Relaxed point defects in Ba3W2O9 (R-3c)

Each is one defect in a periodic cell, named by the atoms that it adds and removes. Nearby atoms may have rearranged, and its site needn't be the most stable one. Unless it was free, the lattice is the bulk crystal's, which may come from another functional.

Br in place of one O atom (Ba12BrO35W8, charge -1), loosely relaxed in r2SCAN:
56
Lattice="-5.0792 -8.7975 0 -10.1584 0 0 0 -5.865 -9.3336" pbc="T T T"
W -5.115 -8.838 -9.095
Br -6.082 -13.006 -8.335
O -6.032 -10.136 -8.284
O -3.493 -8.856 -8.283
O -5.899 -7.375 -8.333
O -10.881 -13.038 -8.165
O -8.733 -11.687 -8.155
O -10.925 -10.454 -8.152
Ba -13.415 -11.744 -8.087
Ba -8.476 -8.839 -8.137
Ba -3.473 -5.992 -8.068
O -11.031 -7.349 -7.881
O -8.469 -5.861 -7.89
W -10.054 -6.07 -6.938
W -10.131 -11.733 -6.702
O -11.782 -11.738 -5.918
O -9.329 -10.338 -5.876
O -4.255 -4.359 -5.913
O -4.228 -10.189 -5.801
Ba -11.841 -8.843 -5.759
O -6.693 -8.808 -5.765
O -9.268 -7.422 -5.75
O -4.257 -7.362 -5.768
Ba -6.724 -5.856 -5.823
O -1.616 -5.794 -5.782
O -9.456 -4.42 -5.816
Ba -6.801 -11.745 -5.571
W -5.061 -8.797 -4.994
W -10.158 -5.88 -4.456
O -8.458 -5.816 -3.673
O -11.014 -7.294 -3.603
Ba -8.528 -2.936 -3.563
O -10.958 -10.275 -3.473
O -5.777 -10.101 -3.547
O -13.746 -8.817 -3.536
Ba -8.445 -8.752 -3.487
O -5.807 -7.525 -3.519
Ba -3.306 -5.897 -3.468
O -10.953 -4.455 -3.518
O -5.82 -4.299 -3.532
O -3.39 -2.885 -3.402
W -5.059 -2.881 -2.682
W -5.054 -8.832 -2.056
Ba -6.863 -5.712 -1.548
O -6.698 -8.891 -1.313
O -4.205 -7.431 -1.296
O -6.566 -2.928 -1.275
O -9.315 -1.446 -1.263
Ba -11.837 -8.817 -1.165
O -4.371 -4.214 -1.215
O -4.348 -1.64 -1.212
O -9.322 -7.285 -1.096
O -9.333 -4.456 -1.074
Ba -1.698 -2.946 -1.116
O -11.793 -5.87 -1.046
W -10.14 -5.884 -0.292

Br in place of one O atom (Ba12BrO35W8, charge -3), loosely relaxed in r2SCAN:
56
Lattice="-5.0792 -8.7975 0 -10.1584 0 0 0 -5.865 -9.3336" pbc="T T T"
O -6.061 -10.158 -8.484
O -3.485 -8.825 -8.411
O -5.932 -7.372 -8.377
Br -6.131 -13.023 -8.293
O -10.879 -13.033 -8.172
O -8.748 -11.656 -8.156
Ba -13.491 -11.627 -8.159
O -10.955 -10.453 -8.158
Ba -8.372 -8.819 -8.179
Ba -3.53 -6.078 -8.111
O -8.492 -5.839 -7.858
O -11.049 -7.34 -7.847
W -10.068 -6.065 -6.91
W -10.154 -11.718 -6.709
O -11.812 -11.73 -5.944
O -9.346 -10.327 -5.888
O -4.275 -4.349 -5.927
O -4.219 -10.17 -5.823
O -6.707 -8.827 -5.784
O -4.279 -7.351 -5.763
Ba -6.726 -5.83 -5.804
O -9.498 -4.401 -5.791
Ba -11.828 -8.848 -5.709
O -9.289 -7.422 -5.722
O -1.63 -5.799 -5.742
Ba -6.847 -11.76 -5.512
W -5.078 -8.8 -5.013
W -10.17 -5.871 -4.427
O -8.47 -5.804 -3.666
O -5.779 -10.1 -3.568
O -11.031 -7.281 -3.57
Ba -8.436 -2.921 -3.556
O -13.759 -8.813 -3.541
Ba -8.512 -8.818 -3.461
O -5.818 -7.526 -3.533
O -10.97 -4.451 -3.486
O -5.858 -4.322 -3.502
O -10.972 -10.26 -3.447
Ba -3.365 -5.831 -3.443
O -3.37 -2.865 -3.355
W -5.07 -2.9 -2.526
W -5.065 -8.821 -2.072
Ba -6.869 -5.696 -1.529
O -6.711 -8.863 -1.332
O -4.215 -7.443 -1.28
O -4.266 -4.404 -1.264
O -6.787 -2.879 -1.327
O -9.37 -1.446 -1.262
Ba -11.83 -8.828 -1.191
O -4.312 -1.431 -1.231
O -9.297 -7.246 -1.106
O -9.373 -4.435 -1.076
Ba -1.697 -2.949 -1.144
O -11.797 -5.897 -1.05
W -10.149 -5.877 -0.289
W -5.121 -2.949 -0.004

Br in place of one O atom (Ba12BrO35W8, charge -2, atomic moments summing to 0.9 μB), loosely relaxed in r2SCAN:
56
Lattice="-5.0792 -8.7975 0 -10.1584 0 0 0 -5.865 -9.3336" pbc="T T T"
W -5.126 -8.812 -9.227
O -6.052 -10.139 -8.405
O -3.503 -8.831 -8.351
O -5.927 -7.374 -8.351
Br -6.115 -13.011 -8.312
O -10.879 -13.035 -8.174
O -8.747 -11.658 -8.16
O -10.952 -10.452 -8.157
Ba -8.435 -8.825 -8.16
Ba -13.456 -11.679 -8.127
Ba -3.508 -6.033 -8.091
O -11.044 -7.335 -7.866
O -8.485 -5.841 -7.868
W -10.064 -6.06 -6.921
W -10.151 -11.718 -6.708
O -11.806 -11.738 -5.936
O -9.348 -10.325 -5.885
O -4.266 -4.346 -5.929
O -4.225 -10.173 -5.818
O -6.707 -8.818 -5.781
O -4.279 -7.351 -5.764
Ba -6.724 -5.838 -5.814
O -1.63 -5.808 -5.755
O -9.499 -4.398 -5.802
Ba -11.841 -8.836 -5.736
O -9.293 -7.422 -5.735
Ba -6.836 -11.751 -5.541
W -5.079 -8.798 -5.008
W -10.173 -5.872 -4.438
O -8.471 -5.804 -3.676
O -5.783 -10.099 -3.564
O -11.026 -7.286 -3.576
Ba -8.486 -2.924 -3.564
O -10.973 -10.272 -3.471
O -13.759 -8.812 -3.538
Ba -8.488 -8.784 -3.473
O -5.821 -7.525 -3.527
Ba -3.345 -5.861 -3.452
O -10.977 -4.453 -3.499
O -5.844 -4.31 -3.532
O -3.389 -2.867 -3.385
W -5.074 -2.891 -2.612
W -5.065 -8.823 -2.065
Ba -6.87 -5.692 -1.54
O -6.71 -8.878 -1.326
O -4.218 -7.434 -1.284
O -4.318 -4.315 -1.251
O -6.698 -2.905 -1.313
O -9.349 -1.445 -1.266
Ba -11.835 -8.819 -1.192
O -4.338 -1.519 -1.224
O -9.306 -7.26 -1.105
O -9.367 -4.439 -1.078
Ba -1.706 -2.951 -1.14
O -11.801 -5.888 -1.049
W -10.149 -5.88 -0.293

Br in place of one O atom (Ba12BrO35W8, atomic moments summing to 0.9 μB), loosely relaxed in r2SCAN:
56
Lattice="-5.0792 -8.7975 0 -10.1584 0 0 0 -5.865 -9.3336" pbc="T T T"
W -5.109 -8.835 -9.093
Br -6.09 -13 -8.305
O -6.019 -10.144 -8.285
O -3.491 -8.843 -8.274
O -5.906 -7.379 -8.333
O -10.884 -13.033 -8.16
O -8.732 -11.682 -8.156
O -10.922 -10.45 -8.151
Ba -8.452 -8.882 -8.175
Ba -13.408 -11.712 -8.114
Ba -3.507 -5.969 -8.105
O -11.025 -7.344 -7.969
O -8.465 -5.863 -7.981
W -10.025 -6.108 -7.067
W -10.133 -11.728 -6.698
O -11.783 -11.742 -5.916
O -9.331 -10.325 -5.881
O -4.234 -4.35 -5.917
O -4.244 -10.205 -5.795
Ba -11.839 -8.833 -5.768
O -6.7 -8.796 -5.764
O -4.251 -7.363 -5.77
O -9.319 -7.347 -5.757
Ba -6.731 -5.852 -5.824
O -1.5 -5.886 -5.755
O -9.436 -4.561 -5.797
Ba -6.821 -11.706 -5.579
W -5.062 -8.795 -5
W -10.188 -5.84 -4.35
O -8.494 -5.859 -3.635
O -10.958 -10.278 -3.475
O -5.781 -10.096 -3.548
O -13.744 -8.81 -3.539
Ba -8.437 -8.761 -3.476
O -5.806 -7.519 -3.522
O -10.973 -7.278 -3.54
Ba -3.379 -5.908 -3.452
O -10.959 -4.448 -3.482
O -5.828 -4.303 -3.523
Ba -8.481 -2.885 -3.547
O -3.39 -2.898 -3.402
W -5.058 -2.882 -2.678
W -5.061 -8.826 -2.056
Ba -6.856 -5.715 -1.518
O -6.701 -8.884 -1.306
O -4.221 -7.422 -1.29
O -6.568 -2.929 -1.273
O -9.314 -1.441 -1.272
Ba -11.843 -8.818 -1.158
O -4.369 -4.214 -1.21
O -4.347 -1.641 -1.212
O -9.327 -7.289 -1.085
O -11.794 -5.866 -1.054
O -9.335 -4.461 -1.086
Ba -1.707 -2.932 -1.098
W -10.145 -5.883 -0.292

Br in place of one O atom (Ba12BrO35W8, charge +1), loosely relaxed in r2SCAN:
56
Lattice="-5.0792 -8.7975 0 -10.1584 0 0 0 -5.865 -9.3336" pbc="T T T"
W -5.093 -8.826 -9.088
O -5.982 -10.169 -8.3
Ba -8.413 -8.95 -8.263
O -3.476 -8.824 -8.266
O -5.917 -7.391 -8.323
O -10.9 -13.035 -8.17
Br -6.075 -13.022 -8.193
Ba -13.409 -11.683 -8.153
O -8.731 -11.699 -8.184
O -10.919 -10.452 -8.185
O -10.941 -7.353 -8.055
O -8.496 -5.918 -8.066
Ba -3.545 -5.938 -8.137
W -9.973 -6.191 -7.094
W -10.143 -11.723 -6.718
O -11.79 -11.736 -5.934
O -9.346 -10.305 -5.921
O -4.226 -4.331 -5.929
O -4.262 -10.204 -5.768
Ba -11.858 -8.85 -5.757
O -4.242 -7.353 -5.759
O -9.31 -7.335 -5.81
O -1.383 -5.963 -5.762
Ba -6.711 -5.835 -5.801
O -9.395 -4.701 -5.787
O -6.702 -8.773 -5.746
Ba -6.869 -11.615 -5.571
W -5.063 -8.775 -4.983
W -10.213 -5.778 -4.265
O -8.52 -5.878 -3.612
O -10.972 -10.277 -3.472
O -5.799 -10.073 -3.524
O -13.747 -8.797 -3.52
O -5.805 -7.5 -3.502
O -10.96 -7.259 -3.548
O -10.986 -4.391 -3.457
O -5.844 -4.307 -3.517
Ba -8.459 -2.842 -3.513
Ba -8.442 -8.752 -3.434
Ba -3.421 -5.908 -3.421
O -3.408 -2.885 -3.406
W -5.071 -2.884 -2.678
W -5.074 -8.819 -2.037
Ba -6.832 -5.732 -1.477
O -6.708 -8.861 -1.269
O -4.244 -7.41 -1.26
O -6.572 -2.934 -1.264
O -9.32 -1.435 -1.264
Ba -11.85 -8.823 -1.163
O -4.359 -4.207 -1.214
O -4.356 -1.639 -1.205
O -9.345 -7.308 -1.095
O -11.8 -5.874 -1.081
O -9.336 -4.483 -1.126
Ba -1.716 -2.922 -1.11
W -10.154 -5.889 -0.312

Br in place of one O atom (Ba12BrO35W8, charge +1), relaxed in HSE06:
56
Lattice="-5.0792 -8.7975 0 -10.1584 0 0 0 -5.865 -9.3336" pbc="T T T"
W -5.094 -8.825 -9.092
O -5.981 -10.164 -8.312
Ba -8.415 -8.966 -8.264
O -3.481 -8.82 -8.278
O -5.916 -7.392 -8.336
O -10.897 -13.027 -8.17
Br -6.068 -13.019 -8.191
Ba -13.405 -11.682 -8.158
O -8.74 -11.699 -8.184
O -10.919 -10.462 -8.184
O -8.499 -5.918 -8.057
Ba -3.555 -5.931 -8.14
O -10.94 -7.348 -8.045
W -9.97 -6.193 -7.092
W -10.145 -11.724 -6.722
O -11.788 -11.74 -5.946
O -9.35 -10.31 -5.931
O -4.226 -4.327 -5.941
O -4.267 -10.202 -5.754
Ba -11.857 -8.852 -5.756
O -9.309 -7.336 -5.815
O -1.371 -5.963 -5.761
Ba -6.711 -5.836 -5.796
O -9.401 -4.712 -5.789
O -6.696 -8.772 -5.732
O -4.241 -7.358 -5.748
Ba -6.873 -11.611 -5.555
W -5.061 -8.775 -4.977
W -10.209 -5.781 -4.27
O -10.955 -7.258 -3.561
O -8.521 -5.877 -3.622
O -10.967 -10.278 -3.461
O -5.794 -10.066 -3.523
O -13.756 -8.798 -3.519
O -5.8 -7.509 -3.5
O -10.982 -4.399 -3.467
O -5.84 -4.303 -3.503
Ba -8.461 -2.829 -3.51
Ba -8.431 -8.749 -3.431
Ba -3.431 -5.919 -3.42
O -3.41 -2.884 -3.397
W -5.069 -2.882 -2.674
W -5.073 -8.818 -2.039
Ba -6.832 -5.726 -1.483
O -6.703 -8.86 -1.279
O -4.247 -7.412 -1.271
O -6.562 -2.932 -1.265
O -9.321 -1.43 -1.273
Ba -11.848 -8.827 -1.166
O -4.365 -4.198 -1.213
O -4.36 -1.645 -1.204
O -9.349 -7.303 -1.084
O -11.798 -5.874 -1.07
O -9.339 -4.486 -1.114
Ba -1.725 -2.922 -1.112
W -10.157 -5.888 -0.308

Br in place of one O atom (Ba12BrO35W8, atomic moments summing to 0.9 μB), loosely relaxed in HSE06:
56
Lattice="-5.0792 -8.7975 0 -10.1584 0 0 0 -5.865 -9.3336" pbc="T T T"
W -5.117 -8.837 -9.096
Br -6.084 -12.995 -8.31
O -6.027 -10.142 -8.297
O -3.504 -8.85 -8.285
O -5.906 -7.38 -8.346
O -10.876 -13.027 -8.154
O -8.739 -11.679 -8.151
Ba -8.462 -8.887 -8.161
Ba -13.401 -11.717 -8.114
O -10.923 -10.463 -8.142
Ba -3.525 -5.97 -8.108
O -11.061 -7.352 -7.987
O -8.444 -5.836 -8.002
W -10.02 -6.119 -7.137
W -10.133 -11.732 -6.695
O -11.78 -11.748 -5.924
O -9.332 -10.332 -5.889
O -4.225 -4.348 -5.927
O -4.25 -10.21 -5.785
Ba -11.819 -8.816 -5.773
O -6.692 -8.795 -5.756
O -4.245 -7.369 -5.766
O -9.342 -7.307 -5.756
Ba -6.76 -5.857 -5.829
O -9.431 -4.63 -5.777
O -1.44 -5.918 -5.734
Ba -6.821 -11.706 -5.57
W -5.057 -8.795 -5.002
W -10.191 -5.831 -4.321
O -5.775 -10.089 -3.555
O -8.504 -5.874 -3.62
O -10.95 -10.278 -3.464
O -13.751 -8.812 -3.545
Ba -8.431 -8.754 -3.488
O -5.798 -7.528 -3.528
O -10.951 -7.269 -3.526
Ba -3.397 -5.921 -3.452
O -10.953 -4.447 -3.472
O -5.823 -4.298 -3.511
Ba -8.471 -2.863 -3.546
O -3.389 -2.896 -3.395
W -5.052 -2.878 -2.677
W -5.062 -8.827 -2.069
Ba -6.866 -5.695 -1.532
O -6.698 -8.879 -1.325
O -4.23 -7.422 -1.31
O -6.56 -2.924 -1.278
O -9.315 -1.433 -1.286
O -4.379 -4.205 -1.212
O -4.35 -1.649 -1.209
Ba -11.843 -8.821 -1.148
O -9.33 -7.282 -1.064
O -9.339 -4.46 -1.067
Ba -1.717 -2.923 -1.082
O -11.792 -5.864 -1.035
W -10.146 -5.88 -0.279

Br in place of one O atom (Ba12BrO35W8, charge -1), loosely relaxed in HSE06:
56
Lattice="-5.0792 -8.7975 0 -10.1584 0 0 0 -5.865 -9.3336" pbc="T T T"
W -5.116 -8.836 -9.098
Br -6.069 -13.008 -8.333
O -6.033 -10.132 -8.298
O -3.498 -8.857 -8.295
O -5.898 -7.374 -8.347
O -10.876 -13.032 -8.164
O -8.743 -11.686 -8.154
O -10.924 -10.466 -8.15
Ba -13.413 -11.755 -8.086
Ba -8.486 -8.842 -8.135
Ba -3.474 -5.989 -8.062
O -11.031 -7.347 -7.873
O -8.469 -5.86 -7.882
W -10.052 -6.069 -6.942
W -10.133 -11.732 -6.702
O -11.781 -11.741 -5.93
O -9.331 -10.341 -5.887
O -4.256 -4.355 -5.924
O -4.232 -10.185 -5.791
Ba -11.834 -8.837 -5.758
O -6.689 -8.805 -5.754
O -9.277 -7.408 -5.751
O -4.256 -7.365 -5.757
Ba -6.733 -5.856 -5.819
O -1.596 -5.793 -5.78
O -9.467 -4.433 -5.817
Ba -6.798 -11.754 -5.559
W -5.06 -8.796 -4.992
W -10.155 -5.879 -4.452
O -8.459 -5.816 -3.676
O -11.011 -7.29 -3.609
Ba -8.537 -2.936 -3.568
O -10.956 -10.278 -3.463
O -5.773 -10.092 -3.549
O -13.754 -8.821 -3.538
Ba -8.441 -8.741 -3.493
O -5.8 -7.533 -3.516
Ba -3.3 -5.906 -3.473
O -10.951 -4.459 -3.525
O -5.816 -4.298 -3.518
O -3.393 -2.882 -3.392
W -5.058 -2.879 -2.681
W -5.05 -8.833 -2.062
Ba -6.866 -5.704 -1.555
O -6.692 -8.893 -1.326
O -4.208 -7.433 -1.309
O -6.557 -2.927 -1.277
O -9.314 -1.445 -1.277
Ba -11.834 -8.821 -1.17
O -4.379 -4.205 -1.216
O -4.352 -1.646 -1.212
O -9.324 -7.283 -1.08
O -9.335 -4.459 -1.058
Ba -1.704 -2.949 -1.117
O -11.792 -5.871 -1.03
W -10.142 -5.885 -0.288

Br in place of one O atom (Ba12BrO35W8, charge -2, atomic moments summing to 0.9 μB), loosely relaxed in HSE06:
56
Lattice="-5.0792 -8.7975 0 -10.1584 0 0 0 -5.865 -9.3336" pbc="T T T"
W -5.129 -8.812 -9.227
O -6.051 -10.133 -8.408
O -3.508 -8.832 -8.362
O -5.924 -7.374 -8.365
Br -6.107 -13.01 -8.315
O -10.877 -13.028 -8.174
O -8.758 -11.658 -8.159
O -10.952 -10.462 -8.155
Ba -8.439 -8.829 -8.161
Ba -13.462 -11.686 -8.126
Ba -3.51 -6.033 -8.087
O -11.04 -7.337 -7.86
O -8.484 -5.839 -7.86
W -10.063 -6.06 -6.926
W -10.153 -11.718 -6.71
O -11.805 -11.74 -5.951
O -9.351 -10.328 -5.897
O -4.266 -4.343 -5.943
O -4.229 -10.169 -5.805
O -6.704 -8.816 -5.766
O -4.279 -7.353 -5.753
Ba -6.732 -5.838 -5.81
O -1.611 -5.807 -5.757
O -9.509 -4.412 -5.804
Ba -11.835 -8.828 -5.733
O -9.301 -7.409 -5.737
Ba -6.832 -11.76 -5.527
W -5.077 -8.796 -5.004
W -10.169 -5.871 -4.436
O -8.471 -5.806 -3.68
O -5.777 -10.091 -3.565
O -11.024 -7.28 -3.583
Ba -8.49 -2.923 -3.566
O -10.975 -10.273 -3.457
O -13.767 -8.812 -3.541
Ba -8.488 -8.781 -3.475
O -5.816 -7.534 -3.525
Ba -3.342 -5.864 -3.455
O -10.972 -4.457 -3.507
O -5.839 -4.31 -3.521
O -3.39 -2.866 -3.375
W -5.072 -2.889 -2.612
W -5.063 -8.825 -2.072
Ba -6.87 -5.688 -1.546
O -6.705 -8.88 -1.339
O -4.221 -7.437 -1.299
O -6.685 -2.909 -1.311
O -9.346 -1.442 -1.281
Ba -11.833 -8.824 -1.196
O -4.328 -4.303 -1.25
O -4.34 -1.527 -1.221
O -9.311 -7.257 -1.09
O -9.368 -4.442 -1.063
Ba -1.713 -2.95 -1.14
O -11.802 -5.886 -1.033
W -10.152 -5.879 -0.289

Br in place of one O atom (Ba12BrO35W8, charge -3), relaxed in HSE06:
56
Lattice="-5.0792 -8.7975 0 -10.1584 0 0 0 -5.865 -9.3336" pbc="T T T"
O -6.06 -10.155 -8.491
O -3.489 -8.825 -8.422
O -5.931 -7.374 -8.387
Br -6.124 -13.022 -8.296
O -10.876 -13.026 -8.173
O -8.759 -11.655 -8.156
Ba -13.497 -11.626 -8.161
O -10.955 -10.463 -8.156
Ba -8.367 -8.824 -8.182
Ba -3.538 -6.084 -8.11
O -11.043 -7.342 -7.84
O -8.491 -5.836 -7.849
W -10.066 -6.064 -6.915
W -10.156 -11.718 -6.713
O -11.812 -11.734 -5.961
O -9.349 -10.329 -5.902
O -4.274 -4.345 -5.943
O -4.221 -10.167 -5.809
O -6.703 -8.826 -5.769
O -4.279 -7.353 -5.75
Ba -6.731 -5.829 -5.802
O -9.509 -4.413 -5.792
Ba -11.821 -8.842 -5.704
O -9.296 -7.408 -5.723
O -1.611 -5.799 -5.742
Ba -6.845 -11.768 -5.497
W -5.077 -8.798 -5.009
W -10.167 -5.869 -4.423
O -8.47 -5.806 -3.67
O -5.773 -10.092 -3.57
O -11.029 -7.275 -3.576
Ba -8.432 -2.919 -3.555
O -13.768 -8.813 -3.542
Ba -8.517 -8.821 -3.46
O -5.813 -7.536 -3.531
O -10.966 -4.453 -3.494
O -5.854 -4.321 -3.493
O -10.973 -10.264 -3.439
Ba -3.366 -5.829 -3.442
O -3.372 -2.86 -3.346
W -5.068 -2.898 -2.526
W -5.064 -8.823 -2.077
Ba -6.865 -5.687 -1.533
O -6.706 -8.866 -1.346
O -4.218 -7.446 -1.294
O -4.276 -4.391 -1.266
O -6.774 -2.881 -1.328
O -9.368 -1.444 -1.276
Ba -11.824 -8.839 -1.196
O -4.319 -1.44 -1.23
O -9.3 -7.243 -1.09
O -9.375 -4.437 -1.06
Ba -1.708 -2.95 -1.144
O -11.797 -5.897 -1.034
W -10.151 -5.876 -0.285
W -5.124 -2.949 -0.006
